Relaxed structures: Im-3m Nb(110) on I-43m Pd16S7(110)

8 cells of Nb(110) on 1 of Pd16S7(110), with [1-1-2] along [1-1-1]; the film is strained by −3.9% and −3.9% in the plane and +6.2% along its normal. The learned potential PET-MAD placed the film on the substrate, for up to three pairs of terminations. DFT then relaxed up to 6 Å on each side of the interface, with the rest of the substrate held and the rest of the film rigid, and the same atoms of each slab alone.

The interface (40 Nb, 32 Pd and 14 S atoms), relaxed in r2SCAN+rVV10:
86
Lattice="7.7564 0 0 -2.5854 7.3128 0 0 0 35.84" pbc="T T F"
S 2.658 3.763 6.595
S 6.956 2.208 6.654
S -0.24 7.3 6.654
Pd 4.835 3.132 6.803
Pd 1.336 5.606 6.8
Pd 6.001 0.082 6.967
Pd -1.923 5.687 6.964
Pd 0.663 0.944 8.13
Pd 3.78 0.909 8.211
Pd -0.401 3.869 8.211
Pd 2.203 3.114 8.743
S 4.368 6.177 8.686
Pd 4.729 3.994 9.367
Pd 2.188 5.788 9.365
S 5.128 1.803 9.835
S -0.008 5.434 9.837
Pd 2.156 0.304 10.372
Pd -0.433 2.133 10.373
Pd 4.744 6.708 10.887
S 1.774 2.511 10.988
Pd 4.744 0.273 11.456
Pd -1.324 4.563 11.456
Pd 3.185 4.505 11.557
Pd -0.36 6.628 12.934
Pd 6.473 1.815 12.977
Pd 3.22 1.968 12.993
S 4.993 3.592 12.996
Pd 0.806 3.688 13.02
S 1.882 6.054 13.103
S 5.187 7.238 13.066
Pd -1.42 4.527 14.592
Pd 3.24 4.529 14.564
Pd 4.888 0.382 14.736
S 1.849 2.7 14.933
Pd 4.752 6.683 15.233
Pd 2.231 0.516 15.269
Pd -0.298 2.138 15.515
S 0.184 5.627 15.776
S 5.492 1.895 16.666
Pd 4.402 3.897 17.038
Pd -0.68 4.056 17.434
Pd 1.895 5.097 17.385
Pd 3.884 0.447 17.462
Pd 1.72 2.339 17.492
S 4.203 6.176 17.538
Pd -1.197 6.805 17.576
Nb 5.458 2.206 19.199
Nb 5.484 4.973 19.532
Nb 2.835 6.761 19.542
Nb 0.187 0.464 19.646
Nb 2.962 3.952 19.584
Nb 0.303 5.841 19.631
Nb 2.835 1.262 19.686
Nb 0.321 3.132 19.662
Nb 4.16 0.375 22.021
Nb 6.722 1.306 21.977
Nb 4.213 3.12 21.984
Nb -0.995 4.04 22.01
Nb 1.612 4.95 22.035
Nb 4.161 5.85 22.009
Nb -1.033 6.779 22.021
Nb 1.589 2.208 22.053
Nb 0.291 0.38 24.47
Nb 2.877 1.294 24.47
Nb 5.462 2.208 24.47
Nb 0.291 3.122 24.47
Nb 2.877 4.036 24.47
Nb 5.462 4.95 24.47
Nb 0.291 5.864 24.47
Nb 2.877 6.779 24.47
Nb 4.167 0.383 26.935
Nb 6.753 1.297 26.935
Nb 1.582 2.212 26.935
Nb 4.167 3.126 26.935
Nb -1.004 4.04 26.935
Nb 1.582 4.954 26.935
Nb 4.167 5.868 26.935
Nb -1.004 6.782 26.935
Nb 0.286 0.384 29.285
Nb 2.872 1.298 29.285
Nb 5.457 2.212 29.285
Nb 0.286 3.127 29.285
Nb 2.872 4.041 29.285
Nb 5.457 4.955 29.285
Nb 0.286 5.869 29.285
Nb 2.872 6.783 29.285

The slab of I-43m Pd16S7(110) alone (32 Pd and 14 S atoms), relaxed in r2SCAN+rVV10:
46
Lattice="7.7564 0 0 -2.5854 7.3128 0 0 0 25.6" pbc="T T F"
S 2.658 3.763 7.22
S 6.956 2.208 7.279
S -0.24 7.3 7.279
Pd 4.835 3.132 7.428
Pd 1.336 5.606 7.425
Pd 6.001 0.082 7.592
Pd -1.923 5.687 7.589
Pd 0.663 0.944 8.755
Pd 3.78 0.909 8.836
Pd -0.401 3.869 8.836
S 4.368 6.177 9.311
Pd 2.203 3.114 9.368
Pd 4.729 3.994 9.992
Pd 2.188 5.788 9.99
S 5.128 1.803 10.46
S -0.008 5.434 10.462
Pd 2.156 0.304 10.997
Pd -0.433 2.133 10.998
Pd 4.744 6.708 11.512
S 1.774 2.511 11.612
Pd 4.744 0.273 12.08
Pd -1.324 4.563 12.08
Pd 3.185 4.505 12.182
Pd 6.462 1.823 13.618
Pd 0.795 3.672 13.608
Pd -0.394 6.644 13.569
Pd 3.227 1.955 13.666
S 5.047 3.643 13.678
S 1.819 6.007 13.708
S 5.16 7.244 13.676
Pd 3.175 4.434 15.143
Pd 4.824 0.344 15.327
Pd -1.286 4.566 15.287
S 1.737 2.558 15.445
Pd 4.699 6.612 15.822
Pd 2.125 0.366 16.005
Pd -0.349 2.002 16.237
S 0.011 5.588 16.877
S 5.282 1.845 17.025
Pd 4.695 3.963 17.415
Pd 2.157 5.726 17.389
Pd 2.136 2.972 17.604
Pd -0.458 3.858 18.149
S 4.306 6.133 18.078
Pd 3.705 0.766 18.16
Pd -1.2 6.634 18.446

The strained slab of Im-3m Nb(110) alone (40 Nb atoms), relaxed in r2SCAN+rVV10:
40
Lattice="7.7564 0 0 -2.5854 7.3128 0 0 0 23.04" pbc="T T F"
Nb 0.312 0.462 6.72
Nb 2.899 1.377 6.724
Nb 5.484 2.291 6.722
Nb 0.313 3.205 6.724
Nb 2.899 4.119 6.72
Nb 5.484 5.032 6.724
Nb 0.314 5.947 6.721
Nb 2.899 6.861 6.724
Nb 4.196 0.459 9.074
Nb 6.781 1.373 9.073
Nb 1.61 2.287 9.073
Nb 4.196 3.201 9.073
Nb -0.975 4.115 9.074
Nb 1.61 5.029 9.073
Nb 4.196 5.943 9.074
Nb -0.975 6.857 9.072
Nb 0.32 0.457 11.519
Nb 2.905 1.371 11.519
Nb 5.491 2.285 11.519
Nb 0.32 3.199 11.519
Nb 2.905 4.113 11.519
Nb 5.491 5.027 11.519
Nb 0.32 5.941 11.519
Nb 2.905 6.856 11.519
Nb 4.196 0.46 13.984
Nb 6.781 1.374 13.984
Nb 1.61 2.288 13.984
Nb 4.196 3.203 13.984
Nb -0.975 4.117 13.984
Nb 1.61 5.031 13.984
Nb 4.196 5.945 13.984
Nb -0.975 6.859 13.984
Nb 0.315 0.461 16.334
Nb 2.9 1.375 16.334
Nb 5.486 2.289 16.334
Nb 0.315 3.204 16.334
Nb 2.9 4.118 16.334
Nb 5.486 5.032 16.334
Nb 0.315 5.946 16.334
Nb 2.9 6.86 16.334

The interface (40 Nb, 32 Pd and 14 S atoms), relaxed in r2SCAN+rVV10:
86
Lattice="7.7564 0 0 -2.5854 7.3128 0 0 0 36" pbc="T T F"
Pd 0.542 0.77 6.571
Pd 3.704 0.82 6.63
Pd -0.457 3.764 6.631
S 4.38 6.198 6.849
Pd 2.138 3.016 7.253
Pd 4.721 4.003 7.52
Pd 2.197 5.784 7.523
S 5.205 1.847 7.915
S 0.001 5.52 7.92
Pd 2.097 0.311 8.729
Pd -0.41 2.081 8.731
Pd 4.67 6.606 9.137
S 1.755 2.487 9.418
Pd 4.748 0.34 9.604
Pd -1.269 4.586 9.61
Pd 3.136 4.433 9.744
S 5.028 3.682 11.206
S 1.785 5.975 11.2
S 5.14 7.279 11.249
Pd 6.428 1.842 11.271
Pd 3.206 1.926 11.261
Pd 0.748 3.666 11.266
Pd -0.419 6.679 11.269
Pd 3.185 4.505 12.72
Pd 4.744 0.273 12.821
Pd -1.324 4.563 12.821
S 1.836 2.598 13.375
Pd 4.749 6.716 13.371
Pd 2.115 0.376 13.883
Pd -0.351 2.119 13.885
S 5.219 1.818 14.409
S -0.025 5.527 14.408
Pd 4.755 3.956 14.911
Pd 2.145 5.802 14.911
Pd 2.263 3.2 15.588
S 4.367 6.175 15.573
Pd 3.786 0.916 15.93
Pd -0.397 3.875 15.929
Pd 0.192 0.27 17.474
Pd 5.502 2.001 17.547
Pd 0.055 5.852 17.548
Pd 5.199 4.799 17.603
Pd 2.794 6.5 17.603
S 2.612 0.836 17.882
S -0.08 2.74 17.881
S 2.827 3.996 17.885
Nb 1.449 2.047 19.675
Nb 4.048 0.27 19.782
Nb 6.619 1.11 19.823
Nb 4.107 3.009 19.767
Nb -1.093 3.905 19.781
Nb 1.47 4.874 19.767
Nb -1.158 6.609 19.824
Nb 4.055 5.732 19.851
Nb 0.178 0.249 22.239
Nb 2.759 1.171 22.212
Nb 0.187 2.99 22.211
Nb 2.767 3.91 22.205
Nb 5.358 4.813 22.238
Nb 2.754 6.654 22.238
Nb 5.348 2.067 22.251
Nb 0.169 5.729 22.251
Nb 4.054 0.248 24.683
Nb 6.64 1.162 24.683
Nb 1.469 2.076 24.683
Nb 4.054 2.99 24.683
Nb -1.117 3.904 24.683
Nb 1.469 4.818 24.683
Nb 4.054 5.732 24.683
Nb -1.117 6.646 24.683
Nb 0.174 0.251 27.148
Nb 2.759 1.165 27.148
Nb 5.345 2.079 27.148
Nb 0.174 2.993 27.148
Nb 2.759 3.907 27.148
Nb 5.345 4.821 27.148
Nb 0.174 5.736 27.148
Nb 2.759 6.65 27.148
Nb 4.049 0.252 29.498
Nb 6.635 1.166 29.498
Nb 1.464 2.08 29.498
Nb 4.049 2.994 29.498
Nb -1.122 3.908 29.498
Nb 1.464 4.822 29.498
Nb 4.049 5.736 29.498
Nb -1.122 6.65 29.498

The slab of I-43m Pd16S7(110) alone (32 Pd and 14 S atoms), relaxed in r2SCAN+rVV10:
46
Lattice="7.7564 0 0 -2.5854 7.3128 0 0 0 25.6" pbc="T T F"
Pd 0.542 0.77 7.242
Pd 3.704 0.82 7.3
Pd -0.457 3.764 7.302
S 4.38 6.198 7.52
Pd 2.138 3.016 7.924
Pd 4.721 4.003 8.191
Pd 2.197 5.784 8.194
S 5.205 1.847 8.585
S 0.001 5.52 8.591
Pd 2.097 0.311 9.4
Pd -0.41 2.081 9.401
Pd 4.67 6.606 9.808
S 1.755 2.487 10.088
Pd 4.748 0.34 10.274
Pd -1.269 4.586 10.28
Pd 3.136 4.433 10.415
Pd 6.428 1.842 11.941
Pd 3.206 1.926 11.932
Pd 0.748 3.666 11.937
S 5.028 3.682 11.876
S 1.785 5.975 11.871
Pd -0.419 6.679 11.94
S 5.14 7.279 11.919
Pd 3.185 4.505 13.39
Pd 4.744 0.273 13.492
Pd -1.324 4.563 13.492
S 1.787 2.53 14.033
Pd 4.77 6.747 14.085
Pd 2.17 0.306 14.578
Pd -0.436 2.148 14.579
S 5.115 1.807 15.105
S -0.001 5.427 15.104
Pd 4.742 3.994 15.6
Pd 2.185 5.804 15.6
Pd 2.245 3.179 16.239
S 4.379 6.193 16.26
Pd 3.771 0.905 16.737
Pd -0.406 3.859 16.736
Pd 0.725 1.027 16.892
Pd 6.041 0.13 17.958
Pd -1.893 5.74 17.958
Pd 4.869 3.136 18.152
Pd 1.329 5.64 18.152
S 2.347 0.001 18.337
S 6.969 2.216 18.337
S 2.732 3.869 18.386
